Relaxed structures from a DFT study of interstitial H near the interface of amorphous SiO2 on amorphous InGaZnO4 (model 2)

They can include metastable forms and reference structures, such as a clean host or a free molecule. Learned potentials proposed many of the starting structures, and made any amorphous part.

A periodic cell (Ga20HIn20O150Si35Zn20, charge +1), relaxed in HSE06:
246
Lattice="11 0 0 0 11 0 0 0 26.7144" pbc="T T T"
O 6.935 1.407 0.103
In 8.35 5.637 0.095
O 3.534 9.095 0.103
Zn 8.98 1.152 0.218
In 0.052 9.063 0.2
O 7.188 3.897 0.55
Zn 10.702 3.498 0.656
O 6.811 6.918 0.742
O 6.831 9.47 0.939
Zn 5.894 0.139 1.003
O 9.745 10.541 0.95
Ga 2.563 10.563 1.105
Zn 2.718 7.603 1.244
O 9.794 7.856 1.348
O 9.463 2.38 1.74
O 4.022 6.295 1.703
O 4.236 0.029 1.824
Zn 2.32 2.595 1.785
O 1.506 9.203 1.834
O 1.623 0.874 2.124
O 0.963 4.081 2.052
O 9.069 5.317 2.074
In 8.512 9.233 2.305
Zn 10.546 0.775 2.448
Zn 10.736 6.524 2.361
In 7.897 3.419 2.63
In 5.78 6.674 2.603
O 1.536 6.856 2.912
O 3.543 3.386 2.958
In 2.902 5.303 3.221
O 6.595 2.007 3.386
O 7.504 7.642 3.467
Ga 4.571 10.277 3.509
O 8.949 10.838 3.523
O 6.776 5.079 3.65
Ga 1.661 8.594 3.67
O 3.553 8.77 3.737
Ga 8.518 5.971 3.833
O 6.374 10.198 3.779
In 0.113 3.655 3.893
Zn 4.801 2.42 4.036
O 0.164 1.663 4.213
Zn 1.913 0.84 4.315
O 9.158 4.056 4.388
O 4.474 6.292 4.422
O 10.117 6.681 4.399
O 3.865 0.641 4.526
Ga 7.354 0.678 4.457
O 0.931 10.023 4.625
O 1.578 4.689 5.089
Zn 6.903 8.687 5.145
Zn 10.088 0.109 5.157
Ga 5.748 5.163 5.345
Ga 3.738 7.737 5.479
O 1.805 7.795 5.542
O 8.634 1.357 5.649
O 4.568 3.688 5.584
O 5.05 9.029 5.983
In 0.257 6.381 6.143
O 6.653 6.737 6.139
O 8.348 9.578 6.094
Ga 2.784 3.658 6.157
O 6.189 0.975 6.255
O 2.336 1.855 6.26
In 9.021 3.258 6.413
O 7.052 4.234 6.415
In 4.336 0.074 6.545
Ga 1.107 9.516 6.481
O 0.014 0.01 6.92
O 3.971 6.698 7.043
O 9.555 5.33 7.081
Zn 7.882 0.406 7.309
Zn 6.175 2.702 7.303
Ga 7.746 5.807 7.332
O 2.715 9.898 7.272
Ga 0.891 1.532 7.42
O 10.878 3.055 7.379
O 10.885 8.351 7.443
Zn 5.567 7.75 7.518
Ga 9.059 8.851 7.589
O 2.826 4.151 7.908
O 8.061 2.292 8.143
O 1.058 6.117 8.179
O 8.222 7.406 8.343
Ga 2.965 5.988 8.384
O 4.416 0.64 8.602
Zn 10.944 4.547 8.633
O 8.381 10.132 8.787
Zn 3.334 2.546 8.901
O 5.411 3.089 9.025
O 1.652 1.499 9.091
O 7.183 5.279 9.071
O 5.429 8.771 9.063
Ga 0.656 7.842 9.245
In 3.55 9.725 9.19
O 2.563 7.759 9.549
Ga 8.607 2.716 9.83
O 4.169 5.787 9.823
Ga 8.696 6.209 9.833
Ga 5.652 4.677 9.933
Zn 9.824 10.589 10.043
O 9.491 4.411 10.135
O 0.498 9.595 10.05
O 9.964 1.526 10.183
O 10.308 7.105 10.237
In 7.021 8.986 10.322
In 5.283 1.372 10.427
Ga 0.691 2.007 10.548
O 3.709 2.664 10.871
O 1.046 3.807 10.904
O 7.361 2.176 11.113
O 3.474 10.58 11.068
Ga 3.686 7.088 11.156
O 7.86 7.159 11.189
O 6.092 10.664 11.303
O 8.711 9.758 11.533
Ga 2.742 3.911 11.706
O 5.932 4.774 11.756
In 1.557 10.122 11.756
Zn 10.581 4.687 11.934
O 5.282 7.886 11.886
O 0.918 1.111 12.124
O 2.994 5.685 12.26
In 9.638 7.97 12.261
O 2.687 8.27 12.283
In 7.621 0.422 12.447
Zn 6.918 3.41 12.691
O 10.759 6.331 12.84
In 6.674 6.444 12.786
In 4.372 9.654 12.763
Zn 1.443 7.067 13.196
O 0.295 9.073 13.309
O 6.197 1.84 13.495
O 2.61 3.434 13.478
O 10.337 3.464 13.628
O 8.074 4.737 13.578
O 8.147 7.599 13.844
O 2.431 10.488 13.806
O 8.944 0.675 13.891
In 0.958 2.124 13.907
O 5.575 10.486 14.18
In 3.463 5.111 14.285
O 5.273 6.245 14.428
Si 1.126 9.865 14.493
Si 9.173 4.088 14.602
Si 5.614 0.993 14.756
O 0.157 0.075 15.009
O 2.168 6.526 15.095
O 4.171 1.561 15.236
Si 9.521 10.957 15.177
Si 8.157 8.1 15.38
O 9.009 9.455 15.392
O 8.319 3.01 15.463
O 4.021 8.253 15.641
Si 5.295 7.259 15.726
O 1.65 2.458 15.752
O 9.864 4.999 15.776
O 6.592 8.176 15.815
O 1.429 8.93 15.767
O 6.599 1.131 16.048
Si 3.179 2.431 16.137
Si 2.516 7.787 16.067
O 3.878 4.008 16.164
O 9.18 0.759 16.529
Si 7.98 1.833 16.506
O 8.805 7.184 16.521
O 5.091 6.241 16.97
Si 9.397 5.813 17.096
Si 4.658 4.761 17.431
O 2.538 7.533 17.648
O 3.201 1.98 17.678
O 5.931 3.912 17.847
O 7.943 2.387 18.022
O 8.284 5.022 17.96
O 10.559 6.197 18.157
O 0.779 0.799 18.379
Si 7.397 3.808 18.525
O 3.653 4.839 18.665
Si 2.041 1.792 18.772
Si 2.575 7.926 19.211
O 9.878 9.803 19.217
O 1.4 3.192 19.259
Si 10.868 0.077 19.512
O 2.992 9.459 19.486
Si 10.855 6.562 19.708
O 1.129 7.542 19.799
O 2.893 1.091 19.962
O 3.643 7.049 20.027
O 7.327 3.832 20.136
Si 3.791 5.459 20.158
O 9.931 1.159 20.295
O 9.689 7.458 20.426
O 0.117 5.16 20.5
Si 9.286 9.019 20.541
Si 2.542 10.624 20.52
Si 1.251 4.003 20.649
O 0.942 10.53 20.607
O 5.241 5.249 20.764
O 7.687 9.104 20.859
O 2.641 4.749 21.032
Si 6.457 4.409 21.368
Si 9.377 0.631 21.721
O 7.757 0.591 21.793
O 0.969 2.88 21.781
O 9.792 10.004 21.81
O 3.118 10.523 22.002
O 5.599 9.971 22.149
Si 7.186 10.082 22.073
O 5.818 3.211 22.239
O 7.327 5.399 22.271
O 10.009 1.528 22.899
Si 4.379 10.625 22.977
Si 0.432 2.276 23.165
O 8.713 7.418 23.294
O 4.842 1.098 23.431
O 9.623 5.044 23.426
Si 8.23 5.865 23.509
Si 5.266 2.635 23.619
O 7.737 9.776 23.591
O 1.307 1.196 24.024
H 10.804 9.477 23.952
O 3.916 3.379 24.181
O 0.448 3.487 24.216
O 0.934 6.024 24.315
Si 8.691 8.682 24.262
O 3.95 9.84 24.304
Si 10.776 4.904 24.521
O 6.422 2.85 24.747
O 10.229 9.203 24.677
O 3.256 7.323 24.819
O 7.548 5.703 24.929
Si 2.069 6.387 25.411
Si 4.044 8.642 25.364
O 5.623 8.305 25.488
Si 1.169 1.279 25.657
Si 3.428 3.52 25.713
O 8.203 8.336 25.756
O 2.731 4.962 25.941
O 10.222 4.898 26.06
O 10.754 1.838 26.185
O 2.345 2.361 26.225
O 1.491 10.8 26.25
Si 6.319 2.872 26.369
O 1.323 7.227 26.578
Si 6.794 8.265 26.567
O 4.719 3.151 26.66

A periodic cell (Ga20HIn20O150Si35Zn20, net moment 1 μB), relaxed in HSE06:
246
Lattice="11 0 0 0 11 0 0 0 26.7144" pbc="T T T"
O 6.428 1.414 0.119
In 8.413 5.786 0.123
In 0.07 8.914 0.126
O 3.546 9.011 0.125
O 7.329 3.839 0.528
Zn 10.71 3.407 0.554
O 6.731 6.939 0.778
O 6.855 9.54 0.954
O 9.882 10.438 0.974
Ga 2.618 10.499 1.098
Zn 2.715 7.532 1.221
O 9.744 7.698 1.26
Zn 6.092 0.243 1.67
Zn 2.384 2.555 1.682
O 3.964 6.196 1.709
O 1.507 9.145 1.802
O 4.223 10.928 1.927
O 9.741 2.531 2.017
O 1.075 4.081 1.976
O 1.625 0.852 2.084
O 9.035 5.296 2.108
In 8.557 9.155 2.239
Zn 10.524 0.738 2.291
Zn 10.697 6.451 2.38
In 7.932 3.379 2.588
In 5.724 6.59 2.602
O 3.607 3.299 2.899
O 1.481 6.787 2.909
O 6.602 1.841 3.2
In 2.821 5.18 3.176
O 7.465 7.596 3.461
O 8.919 10.765 3.501
O 6.749 4.996 3.633
Ga 1.609 8.511 3.635
Ga 4.489 10.148 3.599
In 0.003 3.501 3.665
O 3.499 8.635 3.729
O 6.323 10.192 3.705
Ga 8.481 5.933 3.858
Zn 4.802 2.329 4.008
Zn 1.905 0.726 4.117
O 0.235 1.606 4.306
Ga 7.364 0.6 4.449
O 9.147 4.052 4.417
O 4.433 6.193 4.424
O 10.059 6.705 4.419
O 3.806 0.586 4.529
O 0.916 9.943 4.596
O 1.545 4.573 5.041
Zn 10.125 0.119 5.091
Zn 6.877 8.629 5.101
Ga 5.73 5.092 5.322
Ga 3.704 7.656 5.458
O 8.623 1.326 5.614
O 4.574 3.594 5.57
O 1.77 7.723 5.552
O 5.008 9.008 5.898
Ga 2.771 3.603 6.134
In 0.262 6.265 6.083
O 6.638 6.687 6.115
O 8.251 9.56 6.11
O 6.15 0.946 6.202
O 2.467 1.792 6.44
In 9.05 3.216 6.399
O 7.051 4.192 6.399
Ga 1.089 9.454 6.457
In 4.232 0.138 6.554
O 0.008 10.965 6.891
O 9.553 5.276 7.095
O 3.969 6.693 7.054
Zn 7.85 0.36 7.272
Zn 6.163 2.669 7.271
Ga 7.734 5.761 7.311
O 2.689 9.851 7.275
Ga 0.904 1.464 7.424
O 10.884 2.988 7.412
O 10.858 8.327 7.447
Zn 5.567 7.764 7.46
Ga 9.04 8.819 7.563
O 2.828 4.143 7.883
O 8.053 2.242 8.119
O 1.048 6.09 8.164
O 8.209 7.367 8.315
Ga 2.954 5.965 8.374
O 4.421 0.595 8.614
Zn 10.944 4.515 8.62
O 8.37 10.097 8.78
Zn 3.302 2.513 8.862
O 5.4 3.059 8.998
O 5.43 8.737 9.041
O 1.635 1.438 9.121
O 7.173 5.239 9.057
Ga 0.634 7.811 9.216
In 3.55 9.683 9.178
O 2.547 7.733 9.556
Ga 8.595 2.689 9.803
O 4.149 5.756 9.826
Ga 8.682 6.182 9.806
Ga 5.634 4.647 9.912
Zn 9.818 10.567 10.02
O 9.478 4.381 10.127
O 0.473 9.553 10.064
O 9.94 1.5 10.204
O 10.297 7.065 10.224
In 7.019 8.98 10.298
In 5.272 1.357 10.413
Ga 0.67 1.986 10.553
O 3.701 2.654 10.844
O 1.038 3.786 10.902
O 7.345 2.163 11.094
Ga 3.671 7.072 11.15
O 3.473 10.548 11.06
O 7.852 7.147 11.161
O 6.089 10.65 11.303
O 8.704 9.746 11.527
Ga 2.74 3.897 11.689
O 5.928 4.757 11.738
In 1.556 10.105 11.742
Zn 10.57 4.681 11.91
O 5.271 7.871 11.881
O 0.915 1.094 12.129
In 9.641 7.956 12.225
O 2.981 5.67 12.259
O 2.684 8.255 12.291
In 7.628 0.417 12.429
Zn 6.927 3.402 12.67
O 10.755 6.321 12.829
In 6.673 6.433 12.757
In 4.375 9.645 12.762
Zn 1.439 7.051 13.191
O 0.288 9.067 13.302
O 6.204 1.841 13.493
O 2.631 3.412 13.464
O 8.089 4.732 13.547
O 10.353 3.463 13.624
O 8.149 7.595 13.816
O 2.43 10.482 13.8
O 8.956 0.717 13.867
In 0.971 2.118 13.902
O 5.582 10.489 14.183
In 3.468 5.092 14.277
O 5.284 6.22 14.413
Si 1.122 9.858 14.48
Si 9.188 4.1 14.584
Si 5.627 0.998 14.757
O 0.156 0.07 15.002
O 2.175 6.509 15.092
O 4.181 1.557 15.24
Si 9.516 10.988 15.155
Si 8.163 8.114 15.345
O 8.965 9.498 15.345
O 8.325 3.042 15.463
O 4.032 8.241 15.598
O 1.664 2.464 15.747
O 9.883 5.027 15.743
Si 5.304 7.244 15.701
O 1.434 8.918 15.749
O 6.602 8.156 15.797
Si 2.529 7.782 16.046
O 6.61 1.159 16.052
Si 3.19 2.427 16.145
O 3.892 4.003 16.174
O 9.187 0.789 16.512
Si 7.991 1.868 16.511
O 8.863 7.234 16.483
O 5.101 6.241 16.954
Si 9.424 5.851 17.061
Si 4.674 4.766 17.436
O 2.576 7.548 17.628
O 3.211 1.97 17.681
O 5.95 3.928 17.867
O 8.282 5.074 17.896
O 7.972 2.436 18.026
O 10.579 6.212 18.137
O 0.788 0.827 18.415
Si 7.43 3.865 18.523
O 3.683 4.862 18.678
Si 2.063 1.804 18.795
Si 2.602 7.955 19.189
O 9.905 9.822 19.242
O 1.452 3.224 19.259
O 3.02 9.489 19.453
Si 10.896 0.09 19.559
Si 10.88 6.587 19.689
O 1.151 7.572 19.761
O 2.922 1.108 19.982
O 3.669 7.086 20.012
O 7.408 3.971 20.131
Si 3.833 5.5 20.165
O 9.974 1.164 20.366
O 9.714 7.465 20.414
O 0.159 5.19 20.477
Si 2.587 10.629 20.528
Si 1.295 4.042 20.645
Si 9.326 9.029 20.575
O 0.991 10.531 20.622
O 5.284 5.31 20.772
O 7.732 9.107 20.909
O 2.681 4.791 21.038
Si 6.549 4.544 21.383
Si 9.465 0.605 21.806
O 1.006 2.926 21.774
O 9.855 9.986 21.83
O 7.846 0.577 21.915
O 3.199 10.496 21.988
O 5.968 3.314 22.249
O 5.67 9.985 22.204
Si 7.263 10.06 22.163
O 7.375 5.588 22.276
O 10.147 1.495 22.964
Si 4.44 10.671 22.983
Si 0.542 2.306 23.177
O 4.88 1.183 23.317
O 9.603 4.967 23.424
O 8.961 7.426 23.494
Si 5.341 2.693 23.577
Si 8.297 5.925 23.565
O 7.783 9.693 23.656
O 1.54 1.298 23.975
O 4.002 3.466 24.118
O 0.516 3.522 24.225
O 0.871 6.089 24.237
Si 8.832 8.74 24.431
O 4.022 9.969 24.359
Si 10.777 4.912 24.507
O 3.193 7.463 24.689
O 6.464 2.846 24.751
O 7.577 5.675 24.958
O 10.166 9.483 24.973
Si 2.044 6.483 25.277
Si 4.04 8.701 25.348
O 5.6 8.304 25.488
Si 1.43 1.303 25.608
Si 3.49 3.685 25.632
O 2.732 5.083 25.784
O 8.144 8.235 25.822
Zn 9.483 0.401 26.004
O 10.25 4.898 26.058
O 10.982 1.76 26.163
O 2.515 2.462 26.199
O 1.783 10.855 26.185
H 7.139 0.985 26.296
Si 6.281 3.02 26.349
O 1.333 7.215 26.525
O 4.773 3.545 26.623
Si 6.735 8.306 26.609

A periodic cell (Ga20HIn20O150Si35Zn20, charge -1), relaxed in HSE06:
246
Lattice="11 0 0 0 11 0 0 0 26.7144" pbc="T T T"
In 8.318 5.559 0.055
In 10.943 8.943 0.103
O 3.6 9.035 0.11
O 6.225 1.475 0.405
Zn 10.762 3.477 0.622
O 7.332 3.754 0.551
O 6.704 6.747 0.713
O 9.731 10.536 0.82
Zn 5.612 10.836 0.788
O 6.719 9.31 0.871
Zn 2.671 7.578 1.207
Ga 2.486 10.545 1.153
O 9.723 7.888 1.419
Zn 2.397 2.596 1.705
O 3.933 6.264 1.726
O 1.432 9.178 1.791
O 4.105 10.946 1.912
O 1.094 4.13 2.013
O 1.512 0.921 2.146
O 9.788 2.567 2.086
O 9.046 5.334 2.075
Zn 10.455 0.737 2.157
In 8.413 9.275 2.248
Zn 10.659 6.567 2.417
In 7.936 3.39 2.607
In 5.714 6.623 2.591
O 1.47 6.852 2.926
O 3.55 3.332 2.988
In 2.809 5.243 3.206
O 7.428 7.64 3.436
O 6.655 2.077 3.512
O 8.994 10.871 3.452
O 6.755 5.064 3.643
Ga 1.623 8.579 3.642
Ga 4.568 10.245 3.565
In 0.031 3.518 3.7
O 3.516 8.745 3.743
O 6.392 10.208 3.748
Ga 8.476 5.973 3.827
Zn 4.832 2.413 4.046
Zn 1.925 0.798 4.142
Ga 7.399 0.664 4.425
O 9.176 4.104 4.425
O 4.437 6.256 4.43
O 10.029 6.755 4.442
O 3.835 0.641 4.53
O 0.929 10.017 4.597
O 0.388 1.788 4.654
Zn 10.196 0.214 5.073
O 1.569 4.662 5.094
Zn 6.869 8.668 5.109
Ga 5.75 5.146 5.326
Ga 3.711 7.723 5.458
O 1.769 7.786 5.546
O 8.659 1.319 5.644
O 4.587 3.678 5.624
O 5.021 9.041 5.94
In 0.267 6.304 6.078
O 6.644 6.72 6.142
O 8.267 9.564 6.105
Ga 2.791 3.673 6.174
O 6.163 0.965 6.276
In 9.073 3.234 6.39
O 7.082 4.226 6.402
Ga 1.098 9.493 6.462
In 4.253 0.165 6.562
O 2.578 1.855 6.569
O 0.027 10.988 6.918
O 9.573 5.308 7.118
O 3.949 6.742 7.058
Zn 7.853 0.375 7.267
Zn 6.178 2.706 7.263
Ga 7.752 5.782 7.318
O 2.703 9.877 7.281
Ga 0.925 1.503 7.398
O 10.883 3.009 7.46
Zn 5.565 7.782 7.472
O 10.867 8.352 7.452
Ga 9.05 8.835 7.553
O 2.813 4.189 7.934
O 8.071 2.273 8.125
O 1.049 6.135 8.178
O 8.223 7.392 8.338
Ga 2.959 6.006 8.389
O 4.434 0.588 8.646
Zn 10.959 4.551 8.619
Zn 3.299 2.499 8.832
O 8.381 10.114 8.78
O 5.407 3.076 8.997
O 1.623 1.436 9.127
O 7.183 5.259 9.068
O 5.431 8.722 9.075
Ga 0.636 7.825 9.216
In 3.56 9.692 9.18
O 2.553 7.75 9.577
Ga 8.607 2.713 9.801
O 4.17 5.785 9.833
Ga 8.692 6.195 9.815
Ga 5.64 4.66 9.91
Zn 9.839 10.584 10
O 9.484 4.401 10.149
O 0.481 9.562 10.066
O 10.309 7.079 10.246
O 9.926 1.51 10.254
In 7.054 8.998 10.273
In 5.29 1.371 10.406
Ga 0.669 1.988 10.552
O 3.705 2.651 10.838
O 1.036 3.783 10.928
O 7.351 2.179 11.097
O 3.477 10.538 11.075
Ga 3.677 7.079 11.158
O 7.857 7.16 11.172
O 6.107 10.656 11.3
O 8.727 9.752 11.52
Ga 2.746 3.888 11.684
O 5.929 4.759 11.746
In 1.56 10.102 11.746
Zn 10.566 4.68 11.918
O 5.265 7.862 11.915
O 0.919 1.089 12.131
In 9.648 7.959 12.229
O 2.98 5.663 12.258
O 2.679 8.249 12.309
In 7.662 0.431 12.398
Zn 6.918 3.399 12.675
In 6.674 6.437 12.756
In 4.385 9.642 12.758
O 10.747 6.313 12.852
Zn 1.44 7.032 13.183
O 0.284 9.066 13.304
O 6.216 1.823 13.495
O 2.644 3.4 13.464
O 10.352 3.442 13.634
O 8.085 4.714 13.571
O 8.153 7.58 13.829
O 2.429 10.481 13.811
O 8.94 0.663 13.892
In 0.983 2.108 13.898
O 5.567 10.468 14.197
In 3.479 5.083 14.267
O 5.292 6.206 14.424
Si 1.124 9.847 14.483
Si 9.186 4.071 14.595
Si 5.629 0.978 14.752
O 0.158 0.051 15.02
O 2.178 6.486 15.093
O 4.187 1.55 15.236
Si 9.521 10.944 15.172
Si 8.164 8.081 15.362
O 9.001 9.444 15.387
O 8.331 3.003 15.471
O 4.03 8.222 15.614
O 1.667 2.45 15.748
Si 5.306 7.231 15.709
O 1.434 8.895 15.747
O 9.881 4.987 15.766
O 6.6 8.152 15.803
Si 2.526 7.759 16.047
O 6.606 1.125 16.052
Si 3.194 2.413 16.142
O 3.896 3.989 16.167
O 9.183 0.745 16.526
Si 7.99 1.824 16.509
O 8.819 7.171 16.506
O 5.109 6.226 16.964
Si 9.418 5.805 17.084
Si 4.68 4.745 17.427
O 2.561 7.519 17.628
O 3.217 1.948 17.678
O 5.957 3.904 17.846
O 8.307 5.013 17.948
O 7.96 2.379 18.026
O 10.586 6.19 18.137
O 0.799 0.796 18.414
Si 7.422 3.804 18.532
O 3.679 4.83 18.662
Si 2.075 1.77 18.796
Si 2.607 7.92 19.19
O 9.921 9.787 19.232
O 1.461 3.189 19.263
O 3.022 9.454 19.453
Si 10.902 0.059 19.556
Si 10.883 6.552 19.694
O 1.168 7.518 19.78
O 2.938 1.068 19.978
O 3.697 7.056 19.991
O 7.363 3.847 20.137
Si 3.832 5.467 20.149
O 9.978 1.126 20.364
O 9.716 7.437 20.403
O 0.144 5.145 20.473
Si 2.595 10.592 20.534
Si 1.296 4.012 20.646
Si 9.33 9.002 20.567
O 0.999 10.502 20.619
O 5.275 5.237 20.749
O 7.736 9.099 20.887
O 2.668 4.789 21.023
Si 6.523 4.46 21.382
Si 9.493 0.569 21.818
O 1.047 2.899 21.78
O 9.873 9.947 21.821
O 7.879 0.544 21.947
O 3.197 10.437 21.995
O 7.386 5.53 22.193
O 5.684 10.015 22.188
Si 7.28 10.03 22.169
O 5.945 3.289 22.313
O 10.205 1.462 22.945
Si 4.444 10.664 22.982
Si 0.575 2.291 23.189
O 4.791 1.193 23.308
O 9.576 4.868 23.406
O 8.94 7.326 23.414
Si 8.275 5.841 23.505
Si 5.291 2.681 23.645
O 7.786 9.578 23.634
O 1.559 1.309 24.028
O 3.95 3.485 24.144
O 0.537 3.52 24.22
O 0.793 6.101 24.238
Si 8.853 8.618 24.385
O 4.09 9.942 24.366
Si 10.747 4.881 24.494
O 3.088 7.491 24.662
O 6.362 2.771 24.843
O 7.515 5.597 24.874
O 10.226 9.264 24.885
H 8.262 1.044 25.03
Si 1.956 6.51 25.283
Si 4.025 8.651 25.326
O 5.554 8.113 25.414
Si 1.431 1.363 25.66
Si 3.486 3.755 25.669
O 2.659 5.122 25.789
O 8.148 8.104 25.776
Zn 9.317 0.638 26.026
O 10.221 4.873 26.044
O 0.008 1.832 26.248
O 1.782 10.903 26.214
O 2.534 2.504 26.257
Si 6.194 2.897 26.465
O 1.272 7.252 26.54
Si 6.716 8.08 26.511
O 4.763 3.705 26.645

A periodic cell (Ga20In20O150Si35Zn20), relaxed in r2SCAN:
245
Lattice="11 0 0 0 11 0 0 0 26.7144" pbc="T T T"
O 6.693 1.409 0.139
In 8.402 5.694 0.141
O 3.523 9.039 0.126
In 10.988 8.849 0.219
O 7.341 3.853 0.533
Zn 10.719 3.43 0.592
O 6.699 6.812 0.746
Zn 5.797 0.087 0.961
O 6.684 9.376 0.968
O 9.79 10.457 0.97
Ga 2.529 10.521 1.105
Zn 2.698 7.55 1.243
O 9.647 7.722 1.343
Zn 2.374 2.539 1.732
O 3.933 6.199 1.695
O 1.458 9.153 1.81
O 4.174 10.976 1.858
O 9.751 2.521 2.009
O 1.082 4.082 1.975
O 1.569 0.855 2.106
O 9.061 5.277 2.141
In 8.392 9.195 2.302
Zn 10.473 0.721 2.376
Zn 10.643 6.502 2.469
In 7.906 3.346 2.577
In 5.698 6.582 2.611
O 1.454 6.817 2.917
O 3.576 3.297 2.95
In 2.787 5.19 3.187
O 6.612 1.962 3.404
O 7.432 7.577 3.475
Ga 4.564 10.195 3.508
O 8.944 10.793 3.508
In 10.984 3.506 3.673
O 6.724 4.994 3.65
Ga 1.629 8.537 3.662
O 3.529 8.685 3.708
O 6.375 10.138 3.769
Ga 8.45 5.904 3.893
Zn 4.82 2.356 4.03
Zn 1.916 0.778 4.213
O 0.205 1.599 4.33
O 9.132 4.05 4.447
O 4.411 6.195 4.427
O 3.84 0.582 4.494
Ga 7.352 0.622 4.459
O 10.018 6.719 4.462
O 0.919 9.963 4.617
Zn 10.11 0.08 5.132
O 1.517 4.581 5.054
Zn 6.864 8.621 5.141
Ga 5.71 5.083 5.341
O 1.782 7.722 5.55
Ga 3.711 7.661 5.467
O 4.552 3.589 5.614
O 8.635 1.292 5.658
O 5.007 8.982 5.962
Ga 2.739 3.578 6.13
In 0.244 6.26 6.115
O 6.635 6.684 6.128
O 8.291 9.53 6.097
O 6.163 0.92 6.242
O 2.411 1.75 6.357
In 9.047 3.202 6.421
O 7.034 4.183 6.418
In 4.256 0.081 6.527
Ga 1.08 9.439 6.471
O 10.981 10.931 6.936
O 3.976 6.642 7.05
O 9.549 5.265 7.145
Zn 7.851 0.349 7.294
Zn 6.144 2.649 7.273
Ga 7.726 5.748 7.329
O 2.679 9.842 7.274
Ga 0.893 1.438 7.426
O 10.89 2.975 7.443
O 10.862 8.284 7.449
Zn 5.563 7.723 7.497
Ga 9.045 8.801 7.57
O 2.788 4.088 7.894
O 8.041 2.236 8.136
O 1.062 6.072 8.19
O 8.195 7.365 8.346
Ga 2.962 5.915 8.371
O 4.413 0.592 8.601
Zn 10.996 4.478 8.674
O 8.373 10.09 8.785
Zn 3.321 2.474 8.859
O 5.392 3.039 9.005
O 1.653 1.393 9.114
O 7.179 5.215 9.081
O 5.416 8.712 9.063
Ga 0.655 7.792 9.226
In 3.537 9.688 9.18
O 2.567 7.729 9.564
Ga 8.595 2.687 9.81
O 4.144 5.722 9.83
Ga 8.703 6.157 9.813
Ga 5.638 4.619 9.926
O 0.494 9.548 10.048
Zn 9.838 10.561 10.004
O 9.946 1.492 10.199
O 9.488 4.369 10.156
O 10.322 7.045 10.24
In 7.034 8.95 10.3
In 5.261 1.325 10.434
Ga 0.682 1.985 10.532
O 3.677 2.628 10.846
O 1.042 3.803 10.846
O 7.344 2.158 11.1
Ga 3.688 7.077 11.136
O 3.502 10.579 11.068
O 7.878 7.123 11.174
O 6.104 10.621 11.328
O 8.738 9.742 11.524
Ga 2.745 3.912 11.661
In 1.572 10.115 11.74
O 5.897 4.736 11.76
Zn 10.584 4.684 11.906
O 5.295 7.86 11.874
O 0.916 1.1 12.115
O 2.972 5.685 12.248
In 9.667 7.949 12.233
O 2.707 8.268 12.295
In 7.663 0.414 12.425
Zn 6.934 3.394 12.672
In 6.691 6.417 12.764
In 4.407 9.646 12.772
O 10.778 6.305 12.861
Zn 1.465 7.047 13.178
O 0.301 9.075 13.306
O 2.625 3.412 13.439
O 6.212 1.836 13.492
O 8.098 4.75 13.518
O 10.365 3.48 13.619
O 9.005 0.779 13.85
O 8.166 7.603 13.821
O 2.449 10.499 13.806
In 0.974 2.111 13.899
O 5.613 10.479 14.215
In 3.479 5.087 14.265
O 5.295 6.222 14.416
Si 1.14 9.866 14.484
Si 9.195 4.126 14.57
Si 5.641 0.999 14.766
O 0.178 0.084 15.01
Si 9.533 0.03 15.145
O 2.183 6.506 15.101
O 4.185 1.553 15.238
Si 8.174 8.146 15.341
O 8.94 9.553 15.322
O 8.313 3.078 15.448
O 4.039 8.25 15.6
O 1.666 2.482 15.75
O 9.877 5.06 15.734
Si 5.312 7.25 15.703
O 6.615 8.159 15.806
O 1.44 8.924 15.758
O 6.622 1.183 16.064
Si 3.195 2.427 16.143
Si 2.536 7.784 16.052
O 3.904 4.002 16.172
O 9.212 0.837 16.503
Si 8.004 1.906 16.508
O 8.911 7.297 16.486
O 5.108 6.249 16.962
Si 9.42 5.887 17.053
Si 4.67 4.774 17.439
O 2.584 7.562 17.641
O 3.212 1.96 17.681
O 5.934 3.929 17.899
O 8.243 5.13 17.867
O 8 2.482 18.023
O 10.571 6.212 18.148
O 0.775 0.82 18.414
Si 7.432 3.903 18.523
O 3.655 4.877 18.666
Si 2.052 1.806 18.786
O 1.434 3.236 19.226
Si 2.59 7.968 19.204
O 9.883 9.822 19.267
O 3.015 9.501 19.486
Si 10.881 0.093 19.565
Si 10.869 6.596 19.699
O 1.128 7.6 19.766
O 2.897 1.126 19.996
O 3.641 7.086 20.038
O 7.437 4.006 20.135
Si 3.821 5.497 20.161
O 9.962 1.172 20.378
O 9.693 7.461 20.437
O 0.159 5.199 20.487
Si 1.287 4.037 20.625
Si 9.308 9.027 20.603
O 0.97 10.537 20.64
Si 2.569 10.647 20.554
O 5.286 5.315 20.742
O 7.711 9.111 20.941
O 2.682 4.764 21.037
Si 6.555 4.57 21.38
O 0.98 2.895 21.728
Si 9.451 0.612 21.816
O 7.829 0.601 21.919
O 9.835 9.99 21.863
O 3.16 10.53 22.028
O 5.631 10.017 22.19
Si 7.223 10.091 22.167
O 5.976 3.346 22.254
O 7.37 5.639 22.264
O 10.138 1.485 22.994
Si 4.421 10.713 23.002
Si 0.545 2.307 23.151
O 4.877 1.22 23.33
O 9.603 5.003 23.406
O 8.957 7.484 23.484
Si 5.363 2.732 23.602
Si 8.299 5.966 23.552
O 7.72 9.748 23.685
O 1.56 1.31 23.948
O 4.013 3.499 24.141
O 0.531 3.539 24.177
O 0.862 6.096 24.258
Si 8.765 8.775 24.436
O 4.041 10 24.391
Si 10.772 4.911 24.496
O 3.12 7.497 24.685
O 6.494 2.879 24.753
O 7.588 5.731 24.949
O 10.082 9.577 24.997
Si 2.027 6.476 25.311
Si 4.004 8.701 25.345
O 5.543 8.205 25.458
Si 1.437 1.346 25.58
Si 3.531 3.693 25.673
O 2.76 5.1 25.823
O 8.108 8.261 25.831
Zn 9.783 0.299 25.988
O 10.252 4.866 26.049
O 10.938 1.806 26.065
O 2.485 2.491 26.205
O 1.716 10.887 26.179
Si 6.346 2.896 26.384
O 4.804 3.448 26.646
O 1.295 7.204 26.562
Si 6.678 8.171 26.582
